Relaxed structures from a DFT study of these cases:
- a single Rh adatom on α-cristobalite SiO2(101) with 4.9 single silanols per nm²
- a 2-atom Rh cluster on α-cristobalite SiO2(101) with 4.9 single silanols per nm²
- a 3-atom Rh cluster on α-cristobalite SiO2(101) with 4.9 single silanols per nm²
- a 4-atom Rh cluster on α-cristobalite SiO2(101) with 4.9 single silanols per nm²
- a 5-atom Rh cluster on α-cristobalite SiO2(101) with 4.9 single silanols per nm²
- a 6-atom Rh cluster on α-cristobalite SiO2(101) with 4.9 single silanols per nm²

They can include metastable forms and reference structures, such as a clean host or a free molecule. Learned potentials proposed many of the starting structures, and made any amorphous part.

A slab (H16O64RhSi32, net moment 1 μB), relaxed in r2SCAN+rVV10 with the first 40 atoms held:
113
Lattice="12.8567 0 0 -2.0524 12.6918 0 0 0 26.8" pbc="T T F"
H 7.08 2.814 2
H 3.353 5.987 2
H -0.375 9.16 2
H 8.755 12.333 2
H 1.73 0.184 2.474
H 10.859 3.357 2.474
H 7.132 6.53 2.474
H 3.405 9.703 2.474
O 5.86 1.102 3.332
O 2.133 4.275 3.332
O 11.262 7.448 3.332
O 7.535 10.621 3.332
Si 6.589 2.542 3.355
Si 2.862 5.715 3.355
Si -0.866 8.888 3.355
Si 8.264 12.061 3.355
Si 2.254 0.294 3.843
O 9.267 0.518 3.774
Si 11.383 3.467 3.843
O 5.539 3.691 3.774
Si 7.656 6.64 3.843
O 1.812 6.864 3.774
Si 3.929 9.813 3.843
O 10.941 10.037 3.774
O 0 2.816 3.898
O 9.129 5.989 3.898
O 5.402 9.162 3.898
O 1.675 12.335 3.898
Si 5.232 0.017 4.345
O 2.383 1.84 4.29
Si 1.505 3.19 4.345
O 11.512 5.013 4.29
Si 10.634 6.363 4.345
O 7.785 8.186 4.29
Si 6.907 9.536 4.345
O 4.058 11.359 4.29
O 7.806 2.578 4.414
O 4.078 5.75 4.414
O 0.351 8.923 4.414
O 9.48 12.096 4.414
Si 9.109 1.722 4.85
Si 5.372 4.885 4.843
Si 10.779 11.241 4.843
O 10.406 2.681 4.86
O 6.675 5.843 4.866
Si 1.649 8.066 4.856
O 2.955 9.018 4.864
O -0.772 12.191 4.861
O 5.278 0.641 5.833
O 1.556 3.865 5.807
O 10.631 6.991 5.831
O 6.916 10.133 5.846
O 5.145 4.228 6.3
O 10.564 10.677 6.333
O 8.958 1.161 6.356
O 1.455 7.518 6.366
O 0.099 2.22 7.203
Si 0.891 3.627 7.249
Si 4.654 0.415 7.299
Si 10.006 6.861 7.313
Si 6.327 10.006 7.339
O 1.831 11.685 7.311
O 9.163 5.477 7.391
O 5.452 8.643 7.471
O 3.619 1.613 7.62
O -0.122 4.831 7.59
O 9.076 8.131 7.63
O 5.349 11.262 7.62
Si 5.676 4.46 7.807
Si -1.74 10.928 7.831
Si 9.477 1.437 7.867
Si 1.945 7.692 7.901
O 7.151 3.823 7.971
O 5.802 6.067 8.013
O -0.289 10.235 7.978
O 10.934 0.798 8.128
O 3.421 7.064 8.093
O 9.598 3.017 8.187
O -1.551 12.502 8.15
Si 12.491 1.157 8.337
O 2.062 9.246 8.34
O 5.813 0.459 8.428
O 2.055 3.617 8.374
Si 8.639 4.305 8.363
O 11.208 6.832 8.392
Si 4.966 7.405 8.366
O 7.499 10.027 8.438
Si 1.224 10.627 8.368
Si 3.368 2.752 8.743
O 4.644 3.747 8.823
Si -0.367 5.929 8.758
Si 8.857 9.211 8.839
Si 5.135 12.37 8.78
O 8.416 0.727 8.858
O 0.926 6.898 8.869
O 10.083 10.272 8.863
O -0.117 1.812 9.809
O 1.342 11.363 9.819
O 8.665 4.761 9.952
O 5.271 7.631 9.974
H 0.795 1.785 10.131
Rh 7.003 6.166 10.129
O 3.009 2.048 10.168
O -0.732 5.186 10.156
O 4.993 11.623 10.217
H -0.387 4.297 10.296
H 9.511 5.065 10.309
H 8.183 7.695 10.287
H 5.484 8.517 10.284
O 8.763 8.561 10.296
H 3.442 1.209 10.359
H 1.219 10.827 10.605
H 5.61 11.892 10.901

A slab (H16O64RhSi32, net moment 1 μB), relaxed in r2SCAN+rVV10 with the first 40 atoms held:
113
Lattice="12.8567 0 0 -2.0524 12.6918 0 0 0 26.8" pbc="T T F"
H 7.08 2.814 2
H 3.353 5.987 2
H -0.375 9.16 2
H 8.755 12.333 2
H 1.73 0.184 2.474
H 10.859 3.357 2.474
H 7.132 6.53 2.474
H 3.405 9.703 2.474
O 5.86 1.102 3.332
O 2.133 4.275 3.332
O 11.262 7.448 3.332
O 7.535 10.621 3.332
Si 6.589 2.542 3.355
Si 2.862 5.715 3.355
Si -0.866 8.888 3.355
Si 8.264 12.061 3.355
Si 2.254 0.294 3.843
O 9.267 0.518 3.774
Si 11.383 3.467 3.843
O 5.539 3.691 3.774
Si 7.656 6.64 3.843
O 1.812 6.864 3.774
Si 3.929 9.813 3.843
O 10.941 10.037 3.774
O 0 2.816 3.898
O 9.129 5.989 3.898
O 5.402 9.162 3.898
O 1.675 12.335 3.898
Si 5.232 0.017 4.345
O 2.383 1.84 4.29
Si 1.505 3.19 4.345
O 11.512 5.013 4.29
Si 10.634 6.363 4.345
O 7.785 8.186 4.29
Si 6.907 9.536 4.345
O 4.058 11.359 4.29
O 7.806 2.578 4.414
O 4.078 5.75 4.414
O 0.351 8.923 4.414
O 9.48 12.096 4.414
Si 5.382 4.896 4.843
Si 10.777 11.233 4.847
Si 9.106 1.718 4.856
O 10.407 2.675 4.863
O 6.68 5.853 4.862
Si 1.651 8.065 4.851
O 2.951 9.024 4.864
O -0.776 12.189 4.866
O 5.202 0.636 5.84
O 1.531 3.825 5.831
O 10.66 7.02 5.819
O 6.94 10.197 5.815
O 5.222 4.316 6.34
O 1.475 7.484 6.349
O 10.569 10.588 6.312
O 8.917 1.152 6.357
O 5.394 8.638 7.238
Si 4.591 0.503 7.332
O 0.04 2.233 7.292
Si 0.851 3.625 7.278
O 9.214 5.385 7.254
Si 9.993 6.802 7.266
Si 6.246 10.013 7.253
O 1.718 11.797 7.413
O 3.658 1.796 7.627
O -0.135 4.868 7.584
O 8.971 8.008 7.595
O 5.282 11.263 7.566
Si 5.724 4.63 7.845
Si 11.048 10.854 7.833
Si 9.423 1.382 7.883
Si 1.957 7.725 7.876
O 10.882 0.753 8.117
O 5.866 6.212 8.117
O 3.425 7.113 8.145
O -0.342 10.224 8.087
O -1.666 12.429 8.084
O 9.546 2.955 8.224
O 7.161 3.976 8.156
O 2.074 9.306 8.203
Si 4.969 7.535 8.348
O 5.803 0.542 8.396
Si 12.438 1.103 8.371
O 2.004 3.657 8.421
Si 8.719 4.328 8.384
O 11.156 6.834 8.394
O 7.397 9.983 8.392
Si 1.178 10.634 8.393
Si -0.374 5.976 8.742
Si 8.726 9.13 8.74
Si 3.397 2.924 8.752
O 4.626 3.969 8.832
O 0.898 6.974 8.843
O 9.998 10.124 8.826
Si 5.048 12.345 8.753
O 8.381 0.634 8.869
O 5.213 8.132 9.841
O -0.117 1.618 9.876
O 8.956 4.976 9.858
O 1.323 11.049 9.994
O 4.695 11.59 10.149
H 0.716 1.211 10.233
H 9.86 4.925 10.197
O -0.723 5.254 10.159
H 6.126 8.11 10.159
O 8.368 8.421 10.162
O 3.279 2.413 10.33
H -0.217 4.475 10.413
H 8.852 7.628 10.409
H 5.234 10.836 10.402
H 2.199 10.921 10.391
Rh 2.93 0.367 10.451
H 4.041 2.613 10.889

A slab (H16O64RhSi32, net moment 1 μB), relaxed in r2SCAN+rVV10 with the first 40 atoms held:
113
Lattice="12.8567 0 0 -2.0524 12.6918 0 0 0 26.8" pbc="T T F"
H 7.08 2.814 2
H 3.353 5.987 2
H -0.375 9.16 2
H 8.755 12.333 2
H 1.73 0.184 2.474
H 10.859 3.357 2.474
H 7.132 6.53 2.474
H 3.405 9.703 2.474
O 5.86 1.102 3.332
O 2.133 4.275 3.332
O 11.262 7.448 3.332
O 7.535 10.621 3.332
Si 6.589 2.542 3.355
Si 2.862 5.715 3.355
Si -0.866 8.888 3.355
Si 8.264 12.061 3.355
Si 2.254 0.294 3.843
O 9.267 0.518 3.774
Si 11.383 3.467 3.843
O 5.539 3.691 3.774
Si 7.656 6.64 3.843
O 1.812 6.864 3.774
Si 3.929 9.813 3.843
O 10.941 10.037 3.774
O 0 2.816 3.898
O 9.129 5.989 3.898
O 5.402 9.162 3.898
O 1.675 12.335 3.898
Si 5.232 0.017 4.345
O 2.383 1.84 4.29
Si 1.505 3.19 4.345
O 11.512 5.013 4.29
Si 10.634 6.363 4.345
O 7.785 8.186 4.29
Si 6.907 9.536 4.345
O 4.058 11.359 4.29
O 7.806 2.578 4.414
O 4.078 5.75 4.414
O 0.351 8.923 4.414
O 9.48 12.096 4.414
Si 9.1 1.716 4.848
Si 5.378 4.892 4.848
O 10.405 2.672 4.869
O 6.682 5.845 4.866
Si 1.654 8.066 4.852
O 2.954 9.024 4.862
Si 10.78 11.238 4.856
O -0.775 12.194 4.862
O 5.229 0.683 5.822
O 1.481 3.832 5.813
O 10.684 6.978 5.842
O 6.962 10.191 5.815
O 8.85 1.127 6.327
O 5.19 4.314 6.348
O 1.502 7.491 6.355
O 10.608 10.656 6.353
O 5.598 8.458 7.208
Si 4.652 0.406 7.302
Si 0.92 3.604 7.305
O 9.361 5.291 7.338
Si 10.095 6.732 7.32
Si 6.333 9.898 7.263
O 1.822 11.684 7.264
O 0.207 2.169 7.41
O -0.095 4.82 7.644
O 5.278 11.058 7.633
O 9.05 7.909 7.675
Si 9.457 1.25 7.822
O 3.632 1.574 7.775
Si 5.778 4.503 7.844
O 10.933 0.618 7.85
Si 2.049 7.711 7.866
Si -1.724 10.858 7.877
O 7.242 3.844 7.983
O 3.517 7.078 8.077
O -0.248 10.226 8.065
O 2.252 3.761 8.229
O 5.91 6.058 8.247
O 2.166 9.274 8.239
O 9.59 2.804 8.258
Si 5.065 7.432 8.348
O -1.606 12.41 8.281
O 5.868 0.425 8.365
Si 12.395 1.06 8.412
Si 8.774 4.186 8.352
O 11.263 6.774 8.446
O 7.505 9.929 8.376
Si 1.283 10.622 8.37
O 8.462 0.458 8.827
Si 3.465 2.832 8.768
Si -0.237 5.956 8.787
Si 8.823 9.084 8.771
O 10.11 10.051 8.841
Si 5.094 12.211 8.756
O 4.798 3.722 8.868
O 1.016 6.956 8.854
O 8.964 4.83 9.846
O 5.273 8.115 9.812
O 12.288 1.596 9.914
O 1.429 11.272 9.852
H 0.072 2.401 10.153
H 6.174 8.083 10.162
O 8.44 8.437 10.218
H 2.323 11.31 10.216
O 4.716 11.538 10.188
O 3.025 2.385 10.291
O -0.384 5.295 10.296
H 2.729 1.478 10.43
Rh 1.293 3.879 10.419
H 5.085 10.67 10.381
H 11.645 4.825 10.459
H 8.638 4.307 10.583
H 9.014 7.748 10.563

A slab (H16O64RhSi32, net moment 1 μB), relaxed in PBEsol with the first 40 atoms held:
113
Lattice="12.8567 0 0 -2.0524 12.6918 0 0 0 26.8" pbc="T T F"
H 7.08 2.814 2
H 3.353 5.987 2
H -0.375 9.16 2
H 8.755 12.333 2
H 1.73 0.184 2.474
H 10.859 3.357 2.474
H 7.132 6.53 2.474
H 3.405 9.703 2.474
O 5.86 1.102 3.332
O 2.133 4.275 3.332
O 11.262 7.448 3.332
O 7.535 10.621 3.332
Si 6.589 2.542 3.355
Si 2.862 5.715 3.355
Si -0.866 8.888 3.355
Si 8.264 12.061 3.355
Si 2.254 0.294 3.843
O 9.267 0.518 3.774
Si 11.383 3.467 3.843
O 5.539 3.691 3.774
Si 7.656 6.64 3.843
O 1.812 6.864 3.774
Si 3.929 9.813 3.843
O 10.941 10.037 3.774
O 0 2.816 3.898
O 9.129 5.989 3.898
O 5.402 9.162 3.898
O 1.675 12.335 3.898
Si 5.232 0.017 4.345
O 2.383 1.84 4.29
Si 1.505 3.19 4.345
O 11.512 5.013 4.29
Si 10.634 6.363 4.345
O 7.785 8.186 4.29
Si 6.907 9.536 4.345
O 4.058 11.359 4.29
O 7.806 2.578 4.414
O 4.078 5.75 4.414
O 0.351 8.923 4.414
O 9.48 12.096 4.414
Si 9.103 1.715 4.863
O 10.411 2.673 4.886
Si 5.381 4.893 4.861
O 6.69 5.846 4.883
Si 1.657 8.065 4.864
O 2.959 9.028 4.879
Si 10.782 11.236 4.873
O -0.768 12.195 4.879
O 5.217 0.681 5.836
O 1.473 3.82 5.825
O 6.973 10.202 5.816
O 10.684 6.969 5.856
O 8.846 1.138 6.356
O 5.193 4.335 6.379
O 1.516 7.492 6.378
O 10.617 10.659 6.383
O 5.603 8.453 7.203
Si 4.637 0.416 7.325
Si 0.901 3.612 7.327
Si 10.107 6.727 7.348
Si 6.331 9.904 7.263
O 1.78 11.703 7.296
O 0.197 2.166 7.438
O 9.369 5.281 7.386
O -0.123 4.847 7.611
O 5.256 11.06 7.615
O 9.049 7.905 7.696
O 3.626 1.601 7.809
O 10.922 0.61 7.899
Si 9.441 1.245 7.866
Si 5.777 4.531 7.885
Si 2.055 7.727 7.898
Si -1.734 10.864 7.924
O 7.235 3.85 8.036
O 3.528 7.099 8.145
O -0.259 10.224 8.149
O 2.262 3.826 8.219
O 9.578 2.795 8.339
O 5.926 6.084 8.309
O 2.173 9.295 8.267
O -1.612 12.418 8.339
O 5.856 0.431 8.395
Si 8.771 4.19 8.417
Si 5.081 7.469 8.394
O 7.501 9.956 8.384
Si 1.278 10.64 8.43
Si 12.383 1.073 8.471
O 11.271 6.785 8.487
Si 3.453 2.872 8.79
Si -0.222 5.946 8.804
Si 8.804 9.081 8.793
Si 5.072 12.186 8.774
O 8.444 0.437 8.871
O 4.794 3.753 8.923
O 1.021 6.968 8.893
O 10.095 10.05 8.893
O 5.331 8.2 9.838
O 8.966 4.846 9.916
O 1.474 11.28 9.917
O 12.29 1.62 9.975
H 6.268 8.197 10.136
H 0.086 2.469 10.153
O 8.364 8.422 10.232
H 2.402 11.328 10.225
O 4.674 11.461 10.186
O 2.95 2.466 10.32
Rh 1.265 3.91 10.331
O -0.382 5.272 10.321
H 4.968 10.534 10.284
H 2.644 1.552 10.47
H 11.636 4.793 10.47
H 8.857 7.634 10.518
H 8.64 4.305 10.654

A slab (H16O64RhSi32, net moment 1 μB), relaxed in rev-vdW-DF2 with the first 40 atoms held:
113
Lattice="12.8567 0 0 -2.0524 12.6918 0 0 0 26.8" pbc="T T F"
H 7.08 2.814 2
H 3.353 5.987 2
H -0.375 9.16 2
H 8.755 12.333 2
H 1.73 0.184 2.474
H 10.859 3.357 2.474
H 7.132 6.53 2.474
H 3.405 9.703 2.474
O 5.86 1.102 3.332
O 2.133 4.275 3.332
O 11.262 7.448 3.332
O 7.535 10.621 3.332
Si 6.589 2.542 3.355
Si 2.862 5.715 3.355
Si -0.866 8.888 3.355
Si 8.264 12.061 3.355
Si 2.254 0.294 3.843
O 9.267 0.518 3.774
Si 11.383 3.467 3.843
O 5.539 3.691 3.774
Si 7.656 6.64 3.843
O 1.812 6.864 3.774
Si 3.929 9.813 3.843
O 10.941 10.037 3.774
O 0 2.816 3.898
O 9.129 5.989 3.898
O 5.402 9.162 3.898
O 1.675 12.335 3.898
Si 5.232 0.017 4.345
O 2.383 1.84 4.29
Si 1.505 3.19 4.345
O 11.512 5.013 4.29
Si 10.634 6.363 4.345
O 7.785 8.186 4.29
Si 6.907 9.536 4.345
O 4.058 11.359 4.29
O 7.806 2.578 4.414
O 4.078 5.75 4.414
O 0.351 8.923 4.414
O 9.48 12.096 4.414
Si 9.101 1.712 4.867
O 10.413 2.672 4.895
Si 5.379 4.889 4.867
O 6.691 5.846 4.893
Si 1.655 8.063 4.871
O 2.962 9.025 4.889
Si 10.78 11.234 4.876
O -0.767 12.195 4.889
O 5.227 0.691 5.833
O 1.484 3.837 5.826
O 6.963 10.198 5.825
O 10.685 6.982 5.855
O 8.838 1.113 6.353
O 5.181 4.304 6.376
O 1.493 7.479 6.382
O 10.598 10.637 6.378
O 5.604 8.441 7.229
Si 4.645 0.407 7.32
Si 0.909 3.6 7.323
Si 10.089 6.729 7.34
Si 6.328 9.898 7.28
O 1.824 11.669 7.284
O 0.206 2.149 7.423
O 9.362 5.273 7.359
O 5.249 11.054 7.646
O -0.125 4.815 7.66
O 9.023 7.902 7.693
O 3.601 1.571 7.793
O 10.941 0.568 7.869
Si 9.463 1.224 7.855
Si 5.785 4.484 7.88
Si 2.058 7.693 7.899
Si -1.715 10.833 7.909
O 7.249 3.797 8.011
O 3.528 7.033 8.102
O -0.237 10.176 8.087
O 9.623 2.783 8.303
O 2.239 3.782 8.267
O 5.946 6.043 8.297
O 2.204 9.262 8.285
O -1.572 12.391 8.319
O 5.861 0.447 8.399
Si 12.402 1.038 8.447
Si 8.784 4.164 8.391
Si 5.077 7.417 8.389
O 7.5 9.953 8.407
Si 1.293 10.605 8.408
O 11.253 6.786 8.486
Si 3.449 2.828 8.807
Si -0.246 5.947 8.825
Si 8.808 9.076 8.808
Si 5.077 12.201 8.792
O 8.465 0.438 8.879
O 4.798 3.709 8.92
O 1.019 6.946 8.903
O 10.116 10.031 8.894
O 8.969 4.819 9.896
O 5.272 8.116 9.86
O 1.424 11.267 9.899
O 12.282 1.578 9.956
H 0.069 2.399 10.198
H 6.184 8.085 10.214
O 4.675 11.513 10.225
O 2.992 2.377 10.34
O -0.402 5.279 10.346
O 8.4 8.419 10.258
H 2.327 11.305 10.269
H 5.023 10.62 10.398
H 2.701 1.458 10.475
Rh 1.274 3.871 10.464
H 11.611 4.817 10.508
H 8.638 4.284 10.636
H 8.959 7.698 10.593

A slab (H16O64Rh2Si32, net moment 4 μB), relaxed in r2SCAN+rVV10 with the first 40 atoms held:
114
Lattice="12.8567 0 0 -2.0524 12.6918 0 0 0 26.8" pbc="T T F"
H 7.08 2.814 2
H 3.353 5.987 2
H -0.375 9.16 2
H 8.755 12.333 2
H 1.73 0.184 2.474
H 10.859 3.357 2.474
H 7.132 6.53 2.474
H 3.405 9.703 2.474
O 5.86 1.102 3.332
O 2.133 4.275 3.332
O 11.262 7.448 3.332
O 7.535 10.621 3.332
Si 6.589 2.542 3.355
Si 2.862 5.715 3.355
Si -0.866 8.888 3.355
Si 8.264 12.061 3.355
Si 2.254 0.294 3.843
O 9.267 0.518 3.774
Si 11.383 3.467 3.843
O 5.539 3.691 3.774
Si 7.656 6.64 3.843
O 1.812 6.864 3.774
Si 3.929 9.813 3.843
O 10.941 10.037 3.774
O 0 2.816 3.898
O 9.129 5.989 3.898
O 5.402 9.162 3.898
O 1.675 12.335 3.898
Si 5.232 0.017 4.345
O 2.383 1.84 4.29
Si 1.505 3.19 4.345
O 11.512 5.013 4.29
Si 10.634 6.363 4.345
O 7.785 8.186 4.29
Si 6.907 9.536 4.345
O 4.058 11.359 4.29
O 7.806 2.578 4.414
O 4.078 5.75 4.414
O 0.351 8.923 4.414
O 9.48 12.096 4.414
Si 9.108 1.721 4.848
Si 5.378 4.889 4.85
O 10.407 2.679 4.86
O 6.676 5.85 4.864
Si 1.651 8.069 4.854
O 2.957 9.017 4.864
Si 10.775 11.237 4.85
O -0.775 12.187 4.864
O 5.271 0.632 5.834
O 1.532 3.829 5.825
O 10.666 7.008 5.821
O 6.893 10.181 5.826
O 8.941 1.14 6.341
O 5.189 4.29 6.339
O 10.534 10.656 6.337
O 1.462 7.538 6.373
O 0.128 2.124 7.237
O 9.189 5.346 7.209
O 1.771 11.65 7.244
Si 4.618 0.373 7.284
Si 0.885 3.554 7.273
Si 9.99 6.75 7.256
O 5.495 8.53 7.295
Si 6.267 9.965 7.294
O 3.592 1.584 7.597
O -0.148 4.747 7.62
O 8.977 7.957 7.598
O 5.253 11.15 7.684
Si 9.434 1.369 7.867
Si 5.678 4.478 7.87
Si 1.913 7.703 7.917
Si 11.066 10.825 7.856
O -0.319 10.18 7.978
O 10.899 0.742 8.114
O 7.158 3.892 8.108
O 3.399 7.096 8.139
O 9.569 2.941 8.216
O 5.781 6.057 8.219
Si 8.701 4.292 8.347
Si 4.957 7.425 8.337
O -1.649 12.383 8.256
O 5.76 0.4 8.423
Si 12.451 1.084 8.371
O 2.054 3.582 8.39
O 11.149 6.743 8.384
O 2.033 9.252 8.394
O 7.463 9.97 8.376
Si 1.179 10.645 8.372
Si 3.364 2.699 8.749
Si 8.753 9.077 8.746
O 8.367 0.637 8.817
O 4.636 3.702 8.829
Si -0.394 5.877 8.754
O 0.879 6.874 8.837
O 10.05 10.037 8.842
Si 5.068 12.303 8.83
O -0.178 1.759 9.836
O 8.909 4.975 9.812
O 1.275 11.441 9.777
O 5.144 8.021 9.87
O 8.347 8.354 10.15
H 0.724 1.705 10.181
O 3.025 1.972 10.163
H 9.803 4.914 10.174
O -0.751 5.176 10.178
H 6.047 8.226 10.166
H 3.38 1.083 10.29
H 8.734 7.493 10.34
O 5.017 11.719 10.325
H -0.339 4.329 10.377
H 1.498 10.909 10.592
H 4.323 11.09 10.608
Rh 3.38 8.952 10.925
Rh 2.131 9.876 12.526

A slab (H16O64Rh2Si32, net moment 4 μB), relaxed in r2SCAN+rVV10 with the first 40 atoms held:
114
Lattice="12.8567 0 0 -2.0524 12.6918 0 0 0 26.8" pbc="T T F"
H 7.08 2.814 2
H 3.353 5.987 2
H -0.375 9.16 2
H 8.755 12.333 2
H 1.73 0.184 2.474
H 10.859 3.357 2.474
H 7.132 6.53 2.474
H 3.405 9.703 2.474
O 5.86 1.102 3.332
O 2.133 4.275 3.332
O 11.262 7.448 3.332
O 7.535 10.621 3.332
Si 6.589 2.542 3.355
Si 2.862 5.715 3.355
Si -0.866 8.888 3.355
Si 8.264 12.061 3.355
Si 2.254 0.294 3.843
O 9.267 0.518 3.774
Si 11.383 3.467 3.843
O 5.539 3.691 3.774
Si 7.656 6.64 3.843
O 1.812 6.864 3.774
Si 3.929 9.813 3.843
O 10.941 10.037 3.774
O 0 2.816 3.898
O 9.129 5.989 3.898
O 5.402 9.162 3.898
O 1.675 12.335 3.898
Si 5.232 0.017 4.345
O 2.383 1.84 4.29
Si 1.505 3.19 4.345
O 11.512 5.013 4.29
Si 10.634 6.363 4.345
O 7.785 8.186 4.29
Si 6.907 9.536 4.345
O 4.058 11.359 4.29
O 7.806 2.578 4.414
O 4.078 5.75 4.414
O 0.351 8.923 4.414
O 9.48 12.096 4.414
Si 1.653 8.066 4.848
Si 9.106 1.721 4.858
O 10.411 2.673 4.864
Si 5.373 4.891 4.851
O 6.679 5.843 4.865
O 2.953 9.023 4.864
Si 10.779 11.236 4.853
O -0.777 12.194 4.865
O 5.256 0.661 5.822
O 1.503 3.835 5.825
O 10.675 6.997 5.826
O 6.926 10.174 5.828
O 5.135 4.313 6.339
O 1.476 7.484 6.343
O 10.59 10.647 6.347
O 8.932 1.17 6.369
O 9.196 5.341 7.218
O 1.723 11.708 7.231
Si 4.579 0.421 7.262
O 0.088 2.175 7.281
Si 0.863 3.6 7.282
Si 9.992 6.747 7.263
O 5.489 8.512 7.259
Si 6.272 9.93 7.279
O 3.57 1.635 7.596
O -0.162 4.794 7.646
O 8.978 7.964 7.576
O 5.261 11.142 7.621
Si 9.382 1.387 7.913
Si 5.661 4.504 7.859
Si 1.967 7.722 7.868
Si 11.068 10.839 7.883
O 7.13 3.866 8.007
O 3.425 7.09 8.13
O -0.309 10.246 8.126
O 10.858 0.775 8.172
O 5.798 6.068 8.237
O 2.094 9.291 8.217
O -1.681 12.412 8.244
O 9.498 2.949 8.307
O 5.736 0.427 8.391
Si 12.416 1.1 8.37
O 2.041 3.634 8.383
Si 8.641 4.323 8.362
O 11.149 6.771 8.399
Si 4.976 7.45 8.381
O 7.439 9.945 8.401
Si 1.234 10.648 8.362
Si 3.346 2.755 8.746
Si 8.75 9.058 8.75
O 8.33 0.584 8.841
O 4.633 3.727 8.843
Si -0.358 5.957 8.751
O 0.889 6.978 8.818
O 10.024 10.057 8.838
Si 5.013 12.273 8.757
O 8.758 5.127 9.762
O 1.452 11.307 9.835
O -0.174 1.727 9.872
O 5.197 8.097 9.857
O 8.423 8.298 10.148
H 0.754 1.789 10.155
O 2.947 2.039 10.155
O -0.504 5.191 10.189
H 8.702 7.374 10.224
H 6.097 8.048 10.206
H 2.353 11.26 10.183
O 4.651 11.577 10.183
H 3.403 1.227 10.4
H 5.139 10.791 10.445
H 9.184 4.68 10.547
Rh 11.282 3.173 11.032
H -0.662 5.699 10.992
Rh 9.78 3.69 12.594

A slab (H16O64Rh2Si32, net moment 4 μB), relaxed in r2SCAN+rVV10 with the first 40 atoms held:
114
Lattice="12.8567 0 0 -2.0524 12.6918 0 0 0 26.8" pbc="T T F"
H 7.08 2.814 2
H 3.353 5.987 2
H -0.375 9.16 2
H 8.755 12.333 2
H 1.73 0.184 2.474
H 10.859 3.357 2.474
H 7.132 6.53 2.474
H 3.405 9.703 2.474
O 5.86 1.102 3.332
O 2.133 4.275 3.332
O 11.262 7.448 3.332
O 7.535 10.621 3.332
Si 6.589 2.542 3.355
Si 2.862 5.715 3.355
Si -0.866 8.888 3.355
Si 8.264 12.061 3.355
Si 2.254 0.294 3.843
O 9.267 0.518 3.774
Si 11.383 3.467 3.843
O 5.539 3.691 3.774
Si 7.656 6.64 3.843
O 1.812 6.864 3.774
Si 3.929 9.813 3.843
O 10.941 10.037 3.774
O 0 2.816 3.898
O 9.129 5.989 3.898
O 5.402 9.162 3.898
O 1.675 12.335 3.898
Si 5.232 0.017 4.345
O 2.383 1.84 4.29
Si 1.505 3.19 4.345
O 11.512 5.013 4.29
Si 10.634 6.363 4.345
O 7.785 8.186 4.29
Si 6.907 9.536 4.345
O 4.058 11.359 4.29
O 7.806 2.578 4.414
O 4.078 5.75 4.414
O 0.351 8.923 4.414
O 9.48 12.096 4.414
Si 1.647 8.064 4.848
Si 9.105 1.719 4.858
O 10.408 2.674 4.864
Si 5.377 4.891 4.853
O 6.679 5.849 4.865
O 2.955 9.014 4.867
Si 10.783 11.239 4.853
O -0.774 12.196 4.864
O 5.252 0.676 5.812
O 1.536 3.835 5.822
O 10.67 7.006 5.822
O 6.897 10.156 5.839
O 1.416 7.481 6.336
O 8.919 1.16 6.364
O 5.184 4.317 6.35
O 10.616 10.665 6.355
O 0.094 2.156 7.226
O 9.213 5.329 7.216
O 1.83 11.659 7.248
Si 4.612 0.414 7.265
Si 0.871 3.576 7.263
Si 10.006 6.739 7.261
O 5.504 8.52 7.348
Si 6.278 9.946 7.315
O 3.558 1.591 7.607
O -0.154 4.776 7.602
O 8.986 7.946 7.601
O 5.278 11.15 7.688
Si 9.409 1.361 7.899
Si 5.666 4.504 7.885
Si 1.923 7.664 7.86
Si -1.731 10.877 7.881
O 3.388 7.003 8.029
O 10.885 0.749 8.116
O 7.147 3.91 8.107
O -0.255 10.278 8.119
O 9.531 2.929 8.282
O 5.768 6.068 8.287
O 2.092 9.219 8.252
O -1.644 12.439 8.268
O 5.792 0.491 8.359
Si 12.43 1.124 8.371
O 2.032 3.597 8.391
Si 8.687 4.301 8.363
O 11.157 6.758 8.394
Si 4.905 7.426 8.373
O 7.493 9.963 8.39
Si 1.299 10.623 8.384
Si 8.812 9.094 8.722
Si 3.343 2.72 8.751
O 4.625 3.705 8.83
Si -0.382 5.891 8.757
O 0.889 6.891 8.835
O 10.089 10.067 8.826
Si 5.027 12.306 8.81
O 8.375 0.585 8.865
O -0.211 1.819 9.829
O 8.881 5.03 9.811
O 1.532 11.28 9.85
O 5.044 8.108 9.852
H 0.678 1.738 10.201
O 2.987 2.025 10.178
H 9.756 4.941 10.211
O -0.723 5.173 10.174
O 8.519 8.381 10.175
H 2.444 11.271 10.183
O 4.573 11.695 10.232
H -0.353 4.299 10.336
H 8.667 7.429 10.254
H 3.449 1.215 10.417
H 4.492 7.84 10.594
H 5.138 11.055 10.738
Rh 6.649 9.253 11.308
Rh 5.433 9.929 13.057
